Relaxed surfaces of LiTl2In3F12 (P21/c)

Miller indices refer to the conventional cell with roughly a = 7.6 Å, b = 6.8 Å, c = 12.7 Å, beta = 123.3°. A slab's termination, or an adsorbate's site, needn't be the most stable one. Unless it was free, the lattice is the bulk crystal's, which may come from another functional.

A (10-2) slab (48 F, 12 In, 4 Li and 8 Tl atoms), relaxed in r2SCAN+rVV10 with the first 26 atoms held:
72
Lattice="6.7537 0 0 0 13.4336 0 0 0 27.6564" pbc="T T F"
F 1.221 3.286 11.719
F 2.156 10.003 11.719
F 3.545 5.149 12.032
F 6.188 5.466 11.955
F 6.586 11.866 12.032
F 3.943 12.183 11.955
F 6.307 1.16 12.692
F 3.823 7.877 12.692
Tl 3.551 1.436 13.171
F 1.529 6.095 13.21
Tl 6.58 8.153 13.171
F 1.848 12.811 13.21
Li 3.377 6.181 13.828
Li 0 12.898 13.828
F 5.225 6.267 14.447
F 4.905 12.984 14.447
Tl 0.174 4.209 14.486
Tl 3.203 10.926 14.486
F 2.931 4.485 14.965
F 0.446 11.201 14.965
F 0.168 0.496 15.624
F 3.209 7.213 15.624
F 2.811 0.179 15.702
F 0.566 6.896 15.702
F 4.598 2.358 15.937
F 5.533 9.075 15.937
F 1.568 4.354 7.132
Tl 2.848 6.521 7.581
Tl 2.943 2.593 8.059
Li 0.054 4.109 8.079
F 4.938 4.455 8.307
F 2.918 8.865 8.889
F 0.452 2.492 8.974
F 0.196 5.159 9.632
F 0.457 11.577 9.636
F 3.342 11.721 9.605
F 2.808 4.763 9.69
F 4.574 6.984 9.95
F 5.484 0.332 9.974
In 4.887 4.993 10.36
In 5.273 11.747 10.416
F 1.741 0.587 10.67
F 1.643 7.298 10.737
In 0.009 1.772 10.823
In 3.363 8.516 10.803
F 5.097 9.716 10.782
F 5.037 2.977 10.856
In 1.88 12.008 11.218
In 1.51 5.31 11.302
In 4.887 0.335 16.355
In 5.257 7.071 16.438
F 1.66 2.667 16.8
In 3.386 3.873 16.833
F 1.72 9.362 16.875
In 6.74 10.563 16.853
F 5.02 11.781 16.92
F 5.118 5.058 16.986
In 1.896 7.331 17.241
In 1.51 0.652 17.297
F 2.107 5.313 17.683
F 1.197 12.095 17.706
F 3.573 0.486 18.025
F 6.184 0.881 17.967
F 3.833 7.502 18.02
F 6.719 7.357 18.051
F 3.829 3.152 18.682
F 6.295 10.214 18.767
F 1.561 1.189 19.349
Li 3.431 1.536 19.577
Tl 6.32 3.052 19.598
Tl 6.225 12.558 20.075
F 4.945 1.291 20.524

A (10-2) slab (48 F, 12 In, 4 Li and 8 Tl atoms), relaxed in r2SCAN+rVV10 with the first 26 atoms held:
72
Lattice="6.7537 0 0 0 13.4336 0 0 0 26.4195" pbc="T T F"
F 2.156 1.226 11.101
F 1.221 7.943 11.101
F 3.943 3.406 11.336
F 6.188 10.123 11.336
F 6.586 3.089 11.414
F 3.545 9.806 11.414
F 6.307 5.817 12.073
F 3.823 12.533 12.073
F 1.848 4.034 12.591
Tl 3.551 6.092 12.552
F 1.529 10.751 12.591
Tl 6.58 12.809 12.552
Li 0 4.121 13.21
Li 3.377 10.837 13.21
F 4.905 4.207 13.828
F 5.225 10.924 13.828
Tl 3.203 2.149 13.867
Tl 0.174 8.865 13.867
F 0.446 2.424 14.346
F 2.931 9.141 14.346
F 0.168 5.152 15.006
F 3.209 11.869 15.006
F 2.811 4.835 15.083
F 0.566 11.552 15.083
F 5.533 0.298 15.319
F 4.598 7.015 15.319
Li 3.388 1.883 7.677
F 5.164 1.99 7.837
F 4.846 8.865 7.827
Tl 3.135 7.052 7.94
Tl 0.007 13.014 8.207
F 2.744 0.364 8.368
F 0.614 7.207 8.46
F 3.23 3.129 8.982
F 0.116 10.202 8.999
F 0.611 2.644 9.09
F 2.746 9.467 9.084
F 5.535 4.958 9.32
F 4.564 11.74 9.324
In 5.317 2.937 9.719
In 4.876 9.664 9.691
F 1.747 5.269 10.1
In 6.745 6.46 10.205
F 1.576 12.066 10.183
In 3.346 13.171 10.237
F 5.1 0.898 10.286
F 4.995 7.631 10.307
In 1.476 9.971 10.649
In 1.879 3.268 10.665
In 4.853 4.987 15.77
In 5.256 11.689 15.755
F 1.723 0.626 16.134
F 1.618 7.327 16.113
In 6.723 1.787 16.182
F 4.953 2.891 16.236
In 3.368 8.498 16.215
F 5.124 9.689 16.319
In 1.499 5.294 16.729
In 1.94 12.021 16.701
F 1.187 3.218 17.096
F 2.158 10 17.1
F 6.123 5.491 17.336
F 3.988 12.314 17.329
F 3.493 4.756 17.421
F 6.607 11.829 17.437
F 3.991 7.751 17.959
F 6.121 1.16 18.051
Tl 3.384 1.944 18.213
Tl 6.512 7.906 18.48
F 1.469 6.093 18.593
F 1.787 12.968 18.583
Li 0.011 13.075 18.742

A (011) slab (48 F, 12 In, 4 Li and 8 Tl atoms), relaxed in r2SCAN+rVV10 with the first 27 atoms held:
72
Lattice="7.6027 0 0 0.6252 12.5847 0 0 0 25.6646" pbc="T T F"
F 6.291 12.28 10.723
In 2.622 9.195 11.07
F 4.008 2.115 11.344
Li 0 0 11.446
In 3.801 0 11.446
In 0.313 6.292 11.446
Li 4.114 6.292 11.446
F 6.051 7.076 11.415
F 2.177 5.509 11.477
F 4.22 10.47 11.548
In 5.606 3.39 11.822
F 1.937 0.304 12.169
F 6.815 1.706 12.332
F 7.288 4.521 12.393
F 3.326 7.819 12.616
F 4.55 4.923 12.766
F 1.668 9.631 12.899
F 7.792 11.97 13.246
F 0.519 7.097 13.404
Tl 2.387 3.598 13.528
F 5.054 12.478 13.452
Tl 6.5 9.704 13.822
F 5.157 2.731 13.854
In 6.11 0.89 14.234
In 2.117 8.07 14.357
F 3.071 6.229 14.737
Tl 2.353 11.841 14.769
F 1.668 0.291 7.187
F 7.354 3.625 7.347
F 4.273 3.88 7.754
F 5.462 6.469 8.01
F 7.695 10.971 8.07
Tl 2.888 6.111 8.231
Tl 5.765 0.678 8.285
Tl 1.819 2.557 8.5
In 6.03 4.555 8.543
In 1.91 11.62 8.713
F 2.956 9.835 8.951
Tl 5.986 8.796 9.28
F 7.677 5.495 9.52
F 3.746 12.495 9.474
F 0.379 0.688 9.634
F 6.429 2.942 9.919
F 3.691 7.657 10.122
F 4.849 4.858 10.294
F 0.93 8.078 10.524
F 1.402 10.886 10.664
F 0.207 1.776 15.061
Tl 5.895 5.362 15.187
F 3.803 9.034 15.17
F 1.008 9.521 15.364
F 1.013 4.411 15.596
F 7.089 11.794 15.631
F 5.019 1.189 16.007
F 1.266 7.209 16.276
F 3.896 4.215 16.447
In 2.427 5.576 16.699
F 2.433 1.978 16.786
F 6.185 8.559 16.887
In 0.595 2.734 16.961
F 6.354 3.505 17.047
Li 4.238 2.45 17.215
In 4.273 9.024 17.207
Li 0.519 9.355 17.239
F 4.7 11.051 17.201
F 3.836 6.955 17.453
In 6.37 12.371 17.534
F 7.493 0.963 17.788
F 2.43 9.352 17.861
F 1.492 4.37 18.109
F 7.311 10.736 18.232
F 4.711 1.135 18.579

A (012) slab (72 F, 18 In, 6 Li and 12 Tl atoms), relaxed in r2SCAN+rVV10 with the first 41 atoms held:
108
Lattice="7.6027 0 0 0.6252 17.1818 0 0 0 27.6774" pbc="T T F"
F 6.291 11.825 11.374
F 4.22 9.844 11.551
F 3.326 6.988 11.679
F 7.185 15.14 11.766
F 0.106 0.517 12.129
F 0.519 6.046 12.184
Li 0.625 11.872 12.157
In 4.427 11.872 12.157
F 1.668 8.604 12.548
F 5.527 16.757 12.634
F 4.633 13.901 12.762
F 2.562 11.92 12.939
Tl 5.841 3.859 13.173
F 3.071 4.785 13.153
In 2.117 6.648 13.405
Tl 6.5 8.367 13.442
F 3.678 2.356 13.453
F 7.44 13.188 13.559
In 6.231 14.946 13.636
F 7.792 10.696 13.65
F 0.94 2.612 13.938
F 5.054 11.107 14.014
F 2.802 17.059 14.013
In 0.313 0.627 14.244
Li 4.114 0.627 14.244
F 6.051 1.376 14.475
F 3.8 7.329 14.474
F 7.913 15.823 14.55
F 1.061 7.74 14.837
In 2.622 3.49 14.852
F 1.413 5.247 14.929
Tl 2.353 10.069 15.045
F 5.175 16.079 15.035
In 6.736 11.787 15.082
F 5.782 13.65 15.334
Tl 3.012 14.576 15.315
F 6.291 6.515 15.548
F 4.22 4.534 15.725
F 3.326 1.679 15.853
F 7.185 9.831 15.94
F 0.731 12.39 16.303
F 4.834 16.954 6.155
In 4.156 0.609 7.898
F 6.155 1.167 8.06
F 4.182 2.648 8.344
Li 0.444 0.731 8.381
F 7.736 11.572 8.439
F 2.305 13.71 8.362
F 2.247 0.375 8.505
F 6.822 4.976 8.457
F 3.015 10.221 8.923
F 0.405 2.447 9.004
In 6.09 3.166 9.253
F 3.831 7.803 9.327
In 1.957 11.949 9.276
Tl 6.035 9.332 9.376
Tl 6.46 13.559 9.356
F 8.101 16.528 9.516
F 5.237 16.552 9.572
F 2.091 5.268 9.821
F 0.903 7.856 9.78
In 7.793 5.876 10.113
Li 4.166 6.133 10.176
F 4.728 4.35 10.295
F 3.797 12.51 10.28
F 6.05 6.866 10.476
Tl 2.609 15.29 10.481
In 2.598 8.799 10.618
F 5.488 1.772 10.746
F 1.036 13.14 10.728
Tl 2.444 2.896 10.847
F 1.361 10.524 10.81
F 7.273 3.969 10.905
In 6.754 17.014 10.966
Li 0.678 6.471 16.238
In 4.419 6.55 16.329
F 0.496 0.818 16.351
F 1.71 3.36 16.715
F 5.511 11.431 16.791
F 4.751 8.555 17.004
F 2.555 6.682 17.094
Tl 6.179 2.752 17.315
F 3.544 16.63 17.253
F 1.394 14.691 17.603
Tl 6.235 15.76 17.642
In 2.08 1.373 17.65
F 7.686 5.288 17.712
F 7.675 8.021 17.78
F 4.079 14.022 17.782
In 6.309 9.713 17.876
F 2.747 11.675 18.138
F 5.039 5.862 18.254
Li 4.793 12.394 18.277
In 1.007 12.729 18.362
F 3.661 2.241 18.598
F 6.673 13.235 18.624
F 7.925 10.723 18.74
F 0.703 2.453 18.813
In 2.965 15.375 18.916
In 6.835 6.56 19.035
Tl 2.881 9.298 19.049
F 5.017 10.688 19.149
Tl 2.241 4.449 19.17
F 1.942 17.127 19.162
F 5.844 8.28 19.523
F 4.666 15.805 19.846
F 1.99 13.771 19.915
F 7.793 5.939 20.619

A (001) slab (24 F, 6 In, 2 Li and 4 Tl atoms), relaxed in r2SCAN+rVV10 with the first 14 atoms held:
36
Lattice="6.7537 0 0 0 7.6027 0 0 0 24.6772" pbc="T T F"
In 5.252 5.606 10.907
F 3.209 4.902 11.239
F 2.156 0.106 11.424
F 0.566 5.157 11.442
Tl 6.58 2.387 11.998
F 5.126 7.288 12.168
F 3.823 2.177 12.509
F 5.225 4.55 12.707
In 3.377 0.313 13.154
Li 3.377 4.114 13.154
F 1.529 3.678 13.601
F 2.931 6.051 13.799
F 1.627 0.94 14.141
Tl 0.174 5.841 14.31
F 1.576 2.591 7.025
F 6.373 5.366 7.244
F 5.883 1.706 7.946
In 0.061 3.535 7.923
Li 6.686 7.288 7.92
F 1.762 7.296 8.356
Tl 3.296 1.771 8.894
F 1.629 4.282 9.087
F 5.554 3.94 9.599
F 3.947 6.603 9.574
F 6.554 6.807 9.753
In 1.894 6.112 10.068
F 6.183 2.962 14.697
F 4.632 0.542 14.859
F 3.533 3.448 15.036
In 1.456 2.611 15.435
In 4.86 2.209 16.128
F 1.319 4.377 16.442
Tl 3.462 5.684 16.626
F 0.02 1.517 16.659
F 2.896 1.581 16.651
F 4.821 3.71 17.456
